Relaxed structures from a DFT study of one CO2 molecule in phosphosilicate glass with one P to eight Si (modelled as Si32P4O74)

They can include metastable forms, forms that only their symmetry keeps from distorting, and reference structures, such as a clean host or a free molecule. Many lattices were held, and may come from another functional. Learned potentials proposed many of the starting structures, and made any amorphous part.

A cell of the film with one added CO2 (1 C, 76 O, 4 P and 32 Si atoms), relaxed in r2SCAN+rVV10:
113
Lattice="12.0731 -0.0934 -0.0073 -0.094 11.4388 0.0469 -0.0072 0.0464 11.8446" pbc="T T T"
O 0.326 0.642 0.089
O 2.977 1.025 0.058
Si 4.044 5.925 0.143
O 5.518 1.64 0.24
O 1.288 3.061 0.316
O 9.872 11.008 0.313
Si 7.089 1.383 0.405
O 7.549 4.803 0.41
Si 8.508 10.161 0.361
O 7.269 11.204 0.496
Si 1.555 1.495 0.63
O 9.93 2.727 0.748
Si 1.404 4.597 0.73
P 6.909 6.069 0.731
O 3.975 9.853 0.709
O 2.962 4.998 0.892
O 5.383 5.988 1.088
O 8.551 9.216 1.68
O 7.583 2.138 1.764
O 7.555 6.777 1.984
O 5.999 8.808 1.996
Si 9.092 2.607 2.141
Si 4.608 9.582 2.147
O 1.539 1.24 2.216
O 0.666 4.785 2.182
O 0.698 7.353 2.342
Si 7.455 8.343 2.475
O 4.851 11.005 2.91
O 9.305 3.986 2.983
P 0.507 6.092 3.038
O 9.61 1.44 3.125
O 3.631 8.663 3.073
Si 1.061 0.325 3.433
O 1.743 10.367 3.534
O 11.479 11.281 3.53
O 11.159 5.809 3.668
O 7.643 8.511 4.073
Si 10.211 0.377 4.156
Si 10.238 4.555 4.171
O 1.544 5.827 4.201
Si 2.744 9.355 4.25
O 9.077 10.635 4.526
Si 4.983 11.127 4.522
O 1.471 1.251 4.689
O 11.263 3.432 4.756
O 4.753 1.236 4.9
O 6.468 10.727 4.97
Si 7.806 9.813 5.053
O 1.955 8.274 5.156
O 3.818 10.192 5.168
O 3.925 6.609 5.333
Si 2.293 6.703 5.348
O 9.316 5.051 5.412
O 10.555 1.061 5.593
O 10.707 8.182 5.607
Si 11.142 2.484 6.079
O 5.044 3.332 6.125
Si 1.636 1.376 6.259
P 4.623 1.846 6.337
O 3.095 1.973 6.62
O 6.024 5.669 6.597
Si 4.921 6.84 6.605
O 7.978 9.394 6.622
O 5.736 8.216 6.657
O 0.497 2.363 6.817
O 7.581 3.596 6.818
Si 9.017 4.332 6.84
O 1.762 6.094 6.756
C 10.597 8.24 6.769
O 1.41 11.283 6.889
O 10.142 3.202 7.117
Si 6.1 4.141 7.089
O 5.373 1.156 7.378
Si 6.804 8.927 7.658
O 3.979 6.822 7.93
O 10.497 8.294 7.933
O 9.048 5.409 8.033
O 3.429 10.495 8.037
Si 2.608 5.977 8.14
P 1.944 10.886 8.307
O 6.053 10.144 8.401
O 3.06 4.463 8.498
O 5.672 4.033 8.635
O 1.192 9.545 8.627
O 7.362 7.947 8.83
Si 4.657 10.433 9.14
O 1.863 0.503 9.26
O 11.344 5.598 9.294
O 1.768 6.583 9.355
Si 4.307 4.126 9.501
Si 9.75 5.406 9.494
O 4.782 0.262 10.057
O 4.262 9.148 10.06
O 3.984 2.761 10.235
O 9.536 3.991 10.221
Si 0.388 6.442 10.18
Si 0.551 9.391 10.162
O 11.454 10.396 10.216
O 9.161 6.687 10.293
Si 7.981 7.786 10.32
O 10.464 1.492 10.354
O 11.968 7.859 10.436
O 4.458 5.336 10.568
O 8.387 9.245 10.891
O 7.952 2.02 11.007
Si 9.466 2.606 11.025
Si 11.093 0.194 11.104
Si 4.29 1.418 11.059
O 1.83 9.507 11.151
O 6.887 7.192 11.411
Si 3.343 8.985 11.381
O 0.652 5.595 11.519
O 3.403 7.434 11.813

A cell of the film with one added CO2 (1 C, 76 O, 4 P and 32 Si atoms), relaxed in r2SCAN+rVV10:
113
Lattice="12.0731 -0.0934 -0.0073 -0.094 11.4388 0.0469 -0.0072 0.0464 11.8446" pbc="T T T"
O 3.032 1.065 0.129
O 3.467 7.472 0.07
Si 4.124 6.018 0.22
O 5.585 1.738 0.254
Si 8.587 10.256 0.321
O 9.945 11.109 0.263
Si 7.159 1.452 0.375
O 1.371 3.143 0.425
O 7.322 11.272 0.384
O 7.655 4.892 0.497
Si 1.6 1.555 0.659
O 10.047 2.697 0.687
P 7.005 6.17 0.733
O 3.833 9.964 0.848
Si 1.492 4.673 0.86
O 3.052 5.081 0.974
O 5.486 6.101 1.125
O 8.623 9.408 1.703
O 7.723 2.129 1.751
O 6.044 8.974 1.772
O 7.661 6.985 1.91
Si 9.254 2.557 2.099
O 1.531 1.227 2.227
Si 4.67 9.695 2.174
O 0.815 4.829 2.346
Si 7.459 8.541 2.393
O 0.735 7.398 2.535
O 9.543 3.919 2.942
O 4.946 11.124 2.913
O 9.796 1.375 3.055
P 0.603 6.12 3.214
O 3.876 8.72 3.215
Si 1.173 0.293 3.464
O 1.937 10.383 3.554
O 11.615 11.169 3.585
O 11.267 5.759 3.847
O 7.465 8.759 3.996
Si 10.335 0.317 4.13
Si 10.403 4.414 4.207
Si 2.946 9.43 4.349
O 1.645 5.895 4.377
O 6.962 5.915 4.357
O 9.18 10.593 4.464
Si 5.083 11.331 4.515
O 1.567 1.244 4.711
O 11.433 3.323 4.823
O 4.785 1.437 4.86
O 6.6 11.057 4.944
Si 7.815 9.99 5.033
C 7.659 6.489 5.098
O 3.98 10.36 5.222
O 2.164 8.363 5.271
O 9.384 4.752 5.409
O 4.017 6.575 5.541
Si 2.398 6.78 5.513
O 10.619 0.983 5.584
O 8.34 7.061 5.854
Si 11.223 2.369 6.135
Si 1.738 1.341 6.285
P 4.678 1.932 6.347
O 5.107 3.426 6.271
O 3.151 2.035 6.65
O 7.956 9.62 6.608
O 5.805 8.274 6.718
Si 4.972 6.911 6.821
O 0.557 2.235 6.9
Si 9.124 4.211 6.913
O 1.804 6.257 6.932
O 1.577 11.227 6.866
O 7.63 3.617 6.996
O 6.039 5.723 7.006
O 10.203 3.041 7.186
O 5.426 1.134 7.311
Si 6.157 4.151 7.309
Si 6.881 9.04 7.677
O 9.279 5.384 7.996
O 3.997 7.044 8.112
O 3.523 10.439 8.113
Si 2.679 6.113 8.294
P 2.036 10.847 8.312
O 3.199 4.595 8.534
O 6.129 10.196 8.513
O 1.249 9.522 8.629
O 5.744 3.909 8.842
O 7.516 8.042 8.793
O 1.925 0.483 9.241
Si 4.731 10.495 9.236
O 11.483 5.588 9.4
Si 9.878 5.434 9.493
Si 4.35 4.183 9.617
O 1.873 6.611 9.575
O 4.813 0.395 10.059
O 9.59 4.043 10.226
O 9.268 6.737 10.236
O 4.362 9.266 10.234
Si 0.587 9.42 10.157
O 11.506 10.442 10.178
O 10.502 1.533 10.251
Si 0.452 6.485 10.324
Si 8.083 7.83 10.293
O 3.898 2.864 10.369
O 11.971 7.903 10.448
O 4.528 5.42 10.645
O 8.499 9.267 10.91
Si 11.161 0.27 11.035
O 7.999 2.11 10.975
Si 9.532 2.636 10.977
Si 4.321 1.504 11.115
O 1.842 9.532 11.164
O 6.965 7.201 11.333
Si 3.355 9.065 11.478
O 0.679 5.698 11.709
O 0.383 0.808 11.844

A cell of the film with one added CO2 (1 C, 76 O, 4 P and 32 Si atoms), relaxed in r2SCAN+rVV10:
113
Lattice="11.4814 -0.0971 -0.2241 -0.0976 11.6864 0.1578 -0.2229 0.1594 11.5289" pbc="T T T"
O 10.385 3.466 -0.119
Si 5.211 1.022 -0.035
O 9.085 8.354 -0.021
Si 3.536 8.206 0.219
O 7.789 3.564 0.295
Si 11.253 2.229 0.409
Si 9.183 4.38 0.463
O 10.246 0.951 0.578
O 8.357 10.848 0.879
O 2.158 0.178 1.087
P 5.906 7.093 1.112
O 3.086 9.469 1.083
O 1.52 4.903 1.226
O 4.339 7.165 1.212
O 6.556 8.399 1.153
O 0.393 8.252 1.358
O 5.504 1.04 1.561
O 10.648 10.421 1.576
P 9.543 11.516 1.675
O 9.469 4.783 1.984
O 0.414 2.744 2.088
Si 2.602 10.607 2.104
P 1.459 3.917 2.29
O 6.379 6.183 2.273
O 2.786 3.113 2.537
Si 0.045 9.338 2.487
O 9.272 0.298 2.841
O 5.277 3.944 2.894
Si 5.087 0.443 3.011
O 1.406 10.028 3.019
O 3.815 11.034 3.048
O 10.719 8.556 3.441
Si 6.217 5.112 3.495
Si 4.039 3.161 3.58
Si 9.236 4.839 3.577
O 1.061 4.503 3.689
O 4.508 1.664 3.921
O 7.675 4.58 3.884
O 6.205 11.388 3.902
O 9.653 6.283 4.146
O 10.149 3.701 4.266
Si 10.614 7.479 4.63
O 5.511 5.722 4.824
Si 0.233 3.746 4.885
O 3.576 3.993 4.885
O 0.805 2.237 4.994
O 3.098 6.678 5.149
O 8.004 9.864 5.168
Si 7.028 11.15 5.249
O 0.559 6.995 5.298
O 7.818 0.844 5.521
Si 4.061 5.43 5.506
O 9.999 8.254 5.891
O 1.946 9.05 5.903
O 10.362 0.893 5.959
Si 1.943 7.434 6.009
Si 0.456 1.302 6.285
O 0.452 4.463 6.318
O 1.196 11.625 6.314
Si 8.633 8.955 6.357
Si 8.934 1.373 6.538
O 6.044 10.812 6.525
O 3.64 10.922 6.664
O 8.811 2.963 6.75
O 7.61 7.773 6.786
Si 2.097 10.383 6.785
O 5.782 2.607 6.985
O 3.99 5.184 7.107
O 4.733 8.662 7.089
P 4.862 10.109 7.224
C 4.748 2.328 7.457
O 0.743 2.223 7.614
O 2.084 6.931 7.558
O 9 9.89 7.608
O 8.363 5.35 7.665
Si 0.52 3.831 7.832
O 3.721 2.043 7.933
O 8.813 0.707 8.021
Si 8.972 3.906 8.056
Si 7.706 6.778 8.051
Si 2.894 5.681 8.227
O 1.787 10 8.324
O 10.579 4.004 8.367
O 11.094 11.26 8.547
O 1.782 4.535 8.573
Si 9.488 11.042 8.611
O 6.258 6.582 8.725
O 4.981 10.627 8.697
O 8.686 7.513 9.104
O 8.124 3.279 9.3
O 3.805 6.011 9.54
Si 0.924 10.73 9.476
O 5.758 4.282 9.906
Si 5.388 5.849 9.856
O 1.956 0.188 9.956
O 9.187 10.678 10.13
Si 5.224 10.127 10.229
Si 6.927 3.277 10.396
O 10.922 7.188 10.418
O 6.789 9.815 10.36
O 4.292 8.843 10.546
O 6.182 1.861 10.64
Si 9.317 7.276 10.557
O 0.491 9.696 10.623
O 8.787 5.869 11.11
Si 8.181 9.942 11.149
Si 2.071 1.168 11.226
O 3.535 1.875 11.201
O 0.792 2.172 11.179
O 2.017 7.632 11.151
O 4.786 11.325 11.2
O 5.869 6.431 11.321
Si 0.533 8.238 11.324

A cell of the film with one added CO2 (1 C, 76 O, 4 P and 32 Si atoms), relaxed in r2SCAN+rVV10:
113
Lattice="11.4814 -0.0971 -0.2241 -0.0976 11.6864 0.1578 -0.2229 0.1594 11.5289" pbc="T T T"
O 10.391 3.433 -0.117
Si 5.222 1.041 0.047
O 9.041 8.384 0.049
Si 3.496 8.127 0.117
O 7.813 3.622 0.328
Si 11.254 2.202 0.436
Si 9.234 4.397 0.477
O 10.237 0.94 0.631
O 8.343 10.862 0.939
O 2.217 0.066 1.043
O 4.272 6.952 0.971
P 5.843 6.975 0.991
O 3.1 9.303 1.118
O 1.419 4.936 1.221
O 6.403 8.301 1.239
O 0.368 8.218 1.274
O 5.481 1.064 1.645
O 10.646 10.392 1.574
P 9.555 11.494 1.726
O 9.539 4.805 1.993
O 6.262 5.923 2.048
O 0.399 2.745 2.11
Si 2.629 10.492 2.083
P 1.413 3.949 2.284
Si 0.036 9.275 2.438
O 2.765 3.179 2.483
O 9.319 0.251 2.91
O 5.308 3.741 2.938
O 1.402 9.946 2.984
O 3.839 10.932 3.024
Si 5.021 0.414 3.059
Si 6.204 4.997 3.397
O 10.7 8.442 3.353
Si 3.97 3.103 3.58
Si 9.256 4.798 3.58
O 1.024 4.514 3.695
O 7.682 4.559 3.814
O 7.466 7.709 3.841
O 4.298 1.575 3.945
C 6.42 8.215 3.98
O 6.174 11.47 3.992
O 5.37 8.696 4.137
O 10.123 3.603 4.241
O 9.729 6.174 4.249
Si 10.622 7.454 4.617
O 5.485 5.682 4.69
O 3.523 3.994 4.845
Si 0.205 3.716 4.872
O 0.824 2.224 4.97
O 3.117 6.694 5.1
O 0.583 7.036 5.309
O 7.996 10.006 5.297
Si 7.001 11.277 5.342
Si 4.054 5.421 5.434
O 7.803 0.984 5.544
O 10.01 8.325 5.815
O 2.032 9.069 5.89
O 10.37 0.955 5.996
Si 1.982 7.455 5.98
Si 0.479 1.299 6.267
O 0.391 4.434 6.312
O 1.169 11.597 6.281
Si 8.678 9.008 6.379
Si 8.944 1.433 6.572
O 6.035 10.978 6.632
O 3.626 10.986 6.746
O 8.813 3.017 6.815
O 7.669 7.799 6.782
Si 2.102 10.392 6.788
O 4.021 5.195 7.038
O 4.821 8.781 7.226
P 4.874 10.236 7.329
O 2.126 6.942 7.524
O 0.85 2.206 7.586
O 8.561 5.43 7.734
O 9.114 9.863 7.667
Si 0.56 3.803 7.817
O 8.787 0.7 8.021
Si 7.721 6.784 8.033
Si 9.041 3.938 8.126
Si 2.931 5.68 8.165
O 1.726 10.008 8.312
O 10.652 3.924 8.425
O 1.83 4.528 8.515
O 6.241 6.396 8.519
Si 9.501 11.07 8.648
O 11.094 11.367 8.612
O 4.967 10.777 8.795
O 8.463 7.592 9.209
O 8.132 3.331 9.34
O 3.827 6.001 9.487
Si 0.94 10.803 9.476
Si 5.41 5.803 9.754
O 2.03 0.244 9.904
O 5.735 4.241 9.959
O 9.16 10.705 10.162
O 10.841 7.36 10.255
Si 5.194 10.177 10.295
Si 6.94 3.284 10.451
O 4.254 8.88 10.502
O 6.75 9.841 10.452
Si 9.257 7.341 10.573
O 6.228 1.857 10.747
O 0.523 9.811 10.665
O 1.952 7.644 10.996
O 8.889 5.888 11.126
O 5.974 6.53 11.124
Si 2.11 1.145 11.241
O 3.553 1.898 11.249
O 0.802 2.114 11.231
Si 0.497 8.297 11.233
Si 8.163 9.978 11.193
O 4.764 11.332 11.319

A cell of the film with one added CO2 (1 C, 76 O, 4 P and 32 Si atoms), relaxed in r2SCAN+rVV10:
113
Lattice="11.4814 -0.0971 -0.2241 -0.0976 11.6864 0.1578 -0.2229 0.1594 11.5289" pbc="T T T"
Si 3.478 8.17 0.147
O 7.742 3.53 0.22
Si 11.205 2.197 0.324
Si 9.135 4.346 0.386
O 10.196 0.919 0.484
O 8.297 10.826 0.795
O 2.103 0.141 0.999
P 5.848 7.058 1.038
O 3.032 9.429 1.019
O 1.482 4.857 1.15
O 4.281 7.122 1.133
O 6.491 8.367 1.083
O 0.328 8.23 1.282
O 5.452 1.006 1.491
O 10.579 10.397 1.514
P 9.48 11.499 1.591
O 9.423 4.74 1.909
O 0.363 2.703 2.007
Si 2.544 10.576 2.028
P 1.411 3.872 2.215
O 6.323 6.146 2.197
Si -0.018 9.314 2.415
O 2.734 3.062 2.47
O 9.201 0.304 2.746
O 5.223 3.906 2.821
Si 5.034 0.406 2.94
O 1.344 10.005 2.943
O 3.754 11.007 2.975
Si 6.163 5.075 3.42
O 10.665 8.525 3.371
Si 3.988 3.121 3.511
Si 9.185 4.799 3.5
O 1.009 4.462 3.611
O 7.623 4.543 3.805
O 6.147 11.342 3.831
O 4.465 1.627 3.856
O 9.603 6.245 4.065
O 10.097 3.662 4.193
Si 10.561 7.44 4.553
Si 0.181 3.707 4.808
O 3.524 3.953 4.814
O 5.459 5.681 4.752
O 0.752 2.197 4.917
O 3.046 6.638 5.076
O 7.95 9.825 5.093
O 0.506 6.957 5.22
Si 6.973 11.11 5.177
O 7.763 0.805 5.445
Si 4.009 5.39 5.434
O 9.942 8.209 5.816
O 1.895 9.01 5.828
O 10.307 0.855 5.881
Si 1.889 7.394 5.934
Si 0.402 1.262 6.207
O 0.403 4.424 6.242
O 1.141 11.585 6.234
Si 8.579 8.915 6.281
Si 8.88 1.335 6.461
O 5.992 10.774 6.457
O 3.586 10.883 6.587
O 8.757 2.925 6.675
O 7.553 7.735 6.712
Si 2.044 10.344 6.707
O 5.745 2.582 6.939
O 3.938 5.145 7.036
O 4.68 8.626 7.024
P 4.807 10.074 7.154
C 4.715 2.293 7.414
O 0.693 2.183 7.536
O 2.029 6.892 7.484
O 8.951 9.851 7.53
O 8.314 5.315 7.59
Si 0.468 3.791 7.755
O 8.758 0.668 7.944
O 3.692 1.998 7.893
Si 8.92 3.869 7.979
Si 7.649 6.739 7.976
Si 2.84 5.643 8.154
O 1.733 9.964 8.247
O 10.527 3.964 8.289
O 1.729 4.495 8.498
Si 9.436 11.004 8.533
O 11.041 11.227 8.471
O 6.2 6.537 8.646
O 4.918 10.597 8.626
O 8.621 7.48 9.033
O 8.071 3.245 9.224
Si 0.875 10.702 9.398
O 3.749 5.974 9.469
O 5.702 4.244 9.84
Si 5.333 5.811 9.783
O 1.91 0.162 9.868
O 9.133 10.637 10.051
Si 5.165 10.095 10.157
Si 6.875 3.242 10.323
O 10.862 7.173 10.337
O 6.729 9.782 10.284
Si 9.257 7.249 10.484
O 4.231 8.811 10.474
O 6.134 1.824 10.571
O 0.444 9.677 10.554
O 8.739 5.838 11.039
Si 2.022 1.137 11.144
O 3.486 1.844 11.129
O 0.744 2.142 11.095
O 1.955 7.601 11.081
Si 8.122 9.912 11.072
O 4.73 11.291 11.131
O 5.819 6.401 11.244
O 10.115 3.596 11.328
Si 0.475 8.216 11.25
Si 4.937 1.148 11.425
O 8.797 8.482 11.437

A cell of the film with one added CO2 (1 C, 76 O, 4 P and 32 Si atoms), relaxed in r2SCAN+rVV10:
113
Lattice="11.5251 -0.2075 0.1174 -0.204 11.3472 0.2688 0.1155 0.2684 11.8634" pbc="T T T"
Si 1.63 0.37 0.28
O 1.065 5.945 0.292
O 9.019 0.075 0.394
Si 7.185 7.126 0.415
P 7.626 0.742 0.733
O 9.689 3.196 0.827
O 7.832 5.89 1.224
O 2.031 1.588 1.272
Si 3.094 2.816 1.265
O 1.645 10.284 1.265
O 7.308 8.446 1.369
O 6.503 10.95 1.505
O 2.414 4.204 1.746
Si 1.883 5.718 1.656
O 3.098 6.796 1.712
O 4.79 8.945 1.938
O 7.944 1.578 2.035
Si 6.314 9.46 2.15
Si 9.1 2.731 2.238
O 4.259 2.513 2.359
O 0.052 8.5 2.563
Si 8.358 5.623 2.72
Si 3.734 7.942 2.66
Si 1.241 9.595 2.662
O 0.833 5.962 2.844
O 9.772 6.356 2.866
O 8.472 4.017 2.965
O 10.268 2.091 3.143
Si 11.227 6.842 3.328
O 2.542 8.851 3.27
O 6.622 9.663 3.721
O 0.817 10.799 3.652
O 7.279 6.114 3.835
Si 4.637 2.827 3.896
O 4.471 7.204 3.884
O 5.43 4.224 4.026
O 5.608 1.688 4.482
O 0.872 2.867 4.458
Si 10.874 2.069 4.636
O 3.282 2.784 4.821
Si 6.466 5.146 4.866
O 11.231 6.907 4.927
O 10.991 0.533 5.156
Si 0.434 10.958 5.199
Si 6.591 9.652 5.339
P 1.98 3.365 5.462
Si 4.682 7.299 5.476
O 9.99 3.019 5.595
O 7.57 4.334 5.707
O 1.995 4.798 5.683
O 1.906 0.104 5.817
O 8.07 9.195 5.801
O 0.025 9.527 5.803
Si 6.264 1.265 5.902
O 5.566 6.017 5.899
O 5.489 8.617 5.875
O 7.779 1.798 6.085
O 6.17 11.016 6.081
O 3.217 7.463 6.151
Si 8.549 3.198 6.311
Si 11.313 7.758 6.261
O 1.731 2.502 6.77
O 9.889 7.691 7.013
O 5.34 1.898 7.085
O 0.962 7.346 7.073
Si 1.754 0.919 7.207
Si 8.817 8.893 7.193
P 2.455 7.227 7.483
O 9.527 10.271 7.674
O 8.824 3.599 7.852
O 0.389 0.455 7.964
O 2.956 0.602 8.2
O 2.866 6.053 8.228
O 7.785 8.448 8.335
O 2.699 8.566 8.302
O 7.538 0.365 8.638
Si 5.228 2.465 8.61
O 7.645 5.825 8.674
Si 10.608 10.515 8.829
O 3.875 3.321 8.925
O 6.467 3.422 8.921
Si 7.843 4.248 8.977
O 11.214 9.004 9.115
Si 7.311 7.27 9.311
O 5.703 7.422 9.439
Si 3.673 0.359 9.632
O 5.055 1.183 9.606
O 0.585 7.063 9.817
C 7.04 10.982 9.77
Si 2.921 8.867 9.893
O 3.868 10.147 10.024
O 1.986 4.642 10.248
O 9.931 10.983 10.203
Si 3.519 4.138 10.278
P 0.131 8.488 10.327
O 8.482 4.154 10.447
O 10.183 2.143 10.506
O 4.599 5.296 10.525
O 1.488 9.241 10.591
O 6.771 10.227 10.619
O 10.986 4.668 10.712
Si 0.837 5.671 10.687
Si 4.868 6.849 10.7
O 3.468 7.637 10.744
O 2.642 0.732 10.806
O 7.956 7.466 10.796
Si 10.304 0.673 11.147
Si 9.845 3.614 11.084
O 7.2 1.791 11.494
O 3.729 3.211 11.609
O 10.721 8.313 11.552
O 0.184 0.741 11.777
O 5.719 7.093 12.053

A cell of the film with one added CO2 (1 C, 76 O, 4 P and 32 Si atoms), relaxed in r2SCAN+rVV10:
113
Lattice="11.5251 -0.2075 0.1174 -0.204 11.3472 0.2688 0.1155 0.2684 11.8634" pbc="T T T"
Si 1.652 0.354 0.25
O 9.029 0.086 0.382
O 1.03 5.946 0.381
Si 7.197 7.103 0.432
P 7.636 0.744 0.735
O 9.627 3.24 0.86
Si 3.15 2.79 1.214
O 7.888 5.894 1.24
O 1.592 10.243 1.213
O 2.125 1.53 1.268
O 7.297 8.433 1.373
O 6.51 10.926 1.452
O 2.452 4.163 1.728
Si 1.912 5.679 1.7
O 3.122 6.762 1.735
O 4.79 8.931 1.917
O 7.966 1.521 2.076
Si 6.307 9.458 2.145
O 4.398 2.525 2.227
Si 9.072 2.723 2.267
O 0.07 8.428 2.607
Si 1.222 9.569 2.63
Si 8.383 5.598 2.743
Si 3.737 7.939 2.66
O 0.91 5.909 2.935
O 9.837 6.245 2.898
O 8.401 3.987 2.994
O 10.279 2.142 3.161
O 2.547 8.865 3.24
Si 11.272 6.769 3.387
O 0.789 10.801 3.585
O 6.592 9.682 3.718
Si 4.71 2.841 3.779
O 7.32 6.124 3.859
O 4.479 7.224 3.895
O 5.415 4.277 3.964
O 5.706 1.757 4.424
O 0.863 2.925 4.494
O 3.29 2.704 4.583
Si 10.881 2.1 4.654
Si 6.465 5.143 4.848
O 11.237 6.824 4.99
O 11.027 0.566 5.146
Si 0.388 10.924 5.133
Si 6.555 9.679 5.34
P 2.095 3.267 5.411
Si 4.692 7.292 5.487
O 9.959 2.998 5.633
O 7.517 4.263 5.688
O 11.32 9.321 5.748
O 2.192 4.671 5.761
O 8.043 9.28 5.818
Si 6.234 1.289 5.881
O 5.578 6.006 5.896
O 5.498 8.608 5.89
O 6.066 11.037 6.056
O 1.69 11.229 6.058
O 7.762 1.74 6.177
O 3.238 7.434 6.175
Si 8.507 3.165 6.335
Si 11.245 7.789 6.251
O 1.968 2.296 6.639
O 5.283 1.955 7.026
O 9.837 7.73 7.029
O 0.999 7.67 7.066
Si 1.829 0.751 7.155
Si 8.78 8.947 7.21
O 11.034 5.252 7.512
P 2.438 7.301 7.495
O 9.492 10.318 7.705
O 0.433 0.412 7.916
O 8.754 3.598 7.872
C 11.397 4.221 7.922
O 3.007 0.409 8.173
O 0.194 3.397 8.24
O 2.643 6.063 8.224
O 7.741 8.483 8.339
O 2.861 8.571 8.339
Si 5.168 2.498 8.567
O 7.598 5.856 8.683
Si 10.61 10.543 8.83
O 3.797 3.328 8.883
O 6.398 3.462 8.902
Si 7.779 4.277 8.987
O 11.179 9.025 9.15
Si 7.287 7.309 9.321
O 5.069 1.198 9.54
O 5.682 7.461 9.49
Si 3.729 0.313 9.626
O 0.573 7.107 9.891
Si 2.991 8.871 9.939
O 3.97 10.122 10.131
Si 3.467 4.15 10.242
O 9.957 11.066 10.186
O 1.944 4.683 10.305
P 0.153 8.552 10.36
O 10.144 2.205 10.546
O 8.433 4.194 10.453
O 4.57 5.295 10.461
O 1.531 9.291 10.54
Si 4.861 6.829 10.734
O 2.667 0.709 10.773
O 10.929 4.74 10.774
Si 0.801 5.715 10.762
O 7.946 7.504 10.805
O 3.463 7.625 10.818
Si 10.314 0.727 11.148
Si 9.789 3.666 11.121
O 7.202 1.85 11.546
O 3.715 3.2 11.542
O 10.792 8.431 11.623
O 0.209 0.821 11.761
O 5.739 7.007 12.08

A cell of the film with one added CO2 (1 C, 76 O, 4 P and 32 Si atoms), relaxed in r2SCAN+rVV10:
113
Lattice="11.5251 -0.2075 0.1174 -0.204 11.3472 0.2688 0.1155 0.2684 11.8634" pbc="T T T"
Si 1.605 0.415 0.195
O 9.057 0.087 0.298
O 1.059 5.98 0.272
Si 7.236 7.004 0.366
P 7.666 0.686 0.716
O 9.641 3.135 0.779
O 4.325 0.152 0.965
O 2.018 1.594 1.235
Si 3.072 2.832 1.231
O 7.885 5.765 1.162
O 1.506 10.31 1.172
O 7.403 8.308 1.332
O 6.651 10.799 1.444
Si 1.894 5.716 1.621
O 2.325 4.177 1.707
O 3.194 6.689 1.653
O 4.892 8.828 1.892
C 4.261 -0.001 2.12
O 8.009 1.454 2.061
Si 6.426 9.328 2.11
Si 9.116 2.664 2.215
O 4.241 2.598 2.348
O -0.017 8.5 2.534
Si 3.767 7.878 2.587
Si 1.192 9.575 2.566
Si 8.394 5.542 2.675
O 0.907 6.024 2.845
O 9.824 6.246 2.813
O 8.462 3.938 2.948
O 2.525 8.798 3.047
O 10.335 2.093 3.099
Si 11.231 6.83 3.306
O 3.991 11.18 3.543
O 0.857 10.757 3.613
O 6.706 9.563 3.674
O 7.335 6.101 3.778
Si 4.648 2.924 3.879
O 4.438 7.209 3.883
O 5.377 4.355 3.985
O 5.718 1.868 4.45
O 0.898 2.871 4.466
Si 10.904 2.061 4.606
O 3.313 2.805 4.819
Si 6.486 5.186 4.829
O 11.202 6.907 4.906
O 11.028 0.519 5.106
Si 0.472 10.943 5.155
Si 6.603 9.66 5.285
P 2.006 3.364 5.472
Si 4.69 7.334 5.464
O 9.986 2.995 5.551
O 7.55 4.298 5.648
O 2.005 4.794 5.708
O 1.948 0.096 5.76
O 5.457 8.684 5.836
O 8.061 9.194 5.792
O 0.047 9.524 5.779
Si 6.284 1.309 5.857
O 5.642 6.093 5.879
O 6.189 11.071 5.928
O 7.795 1.788 6.179
O 3.235 7.458 6.161
Si 11.316 7.76 6.241
Si 8.56 3.205 6.29
O 1.783 2.477 6.765
O 5.321 1.869 7.045
O 0.972 7.348 7.046
O 9.894 7.702 6.998
Si 1.807 0.883 7.167
Si 8.817 8.901 7.177
P 2.457 7.22 7.482
O 9.527 10.285 7.634
O 8.852 3.669 7.811
O 0.426 0.435 7.899
O 3.005 0.528 8.153
O 2.853 6.039 8.224
O 7.789 8.456 8.318
O 2.709 8.55 8.312
Si 5.23 2.436 8.575
O 7.573 5.828 8.605
Si 10.632 10.515 8.77
O 3.875 3.289 8.901
O 6.489 3.38 8.853
Si 7.827 4.266 8.927
O 11.236 9.006 9.072
Si 7.296 7.273 9.267
O 5.697 7.465 9.438
Si 3.705 0.336 9.608
O 5.093 1.152 9.564
O 0.572 7.052 9.785
Si 2.931 8.85 9.906
O 3.88 10.124 10.067
O 9.953 11.008 10.126
Si 3.511 4.132 10.238
O 1.976 4.641 10.24
P 0.126 8.483 10.288
O 10.102 2.187 10.385
O 8.45 4.209 10.409
O 4.608 5.284 10.435
O 1.487 9.214 10.582
O 2.618 0.758 10.72
O 10.969 4.676 10.733
Si 0.825 5.674 10.677
Si 4.877 6.827 10.679
O 7.976 7.412 10.743
O 3.48 7.619 10.761
Si 10.298 0.73 11.035
Si 9.801 3.631 11.045
O 10.697 8.316 11.497
O 7.149 1.79 11.574
O 3.731 3.234 11.586
O 0.181 0.887 11.66
O 5.763 6.997 12.022
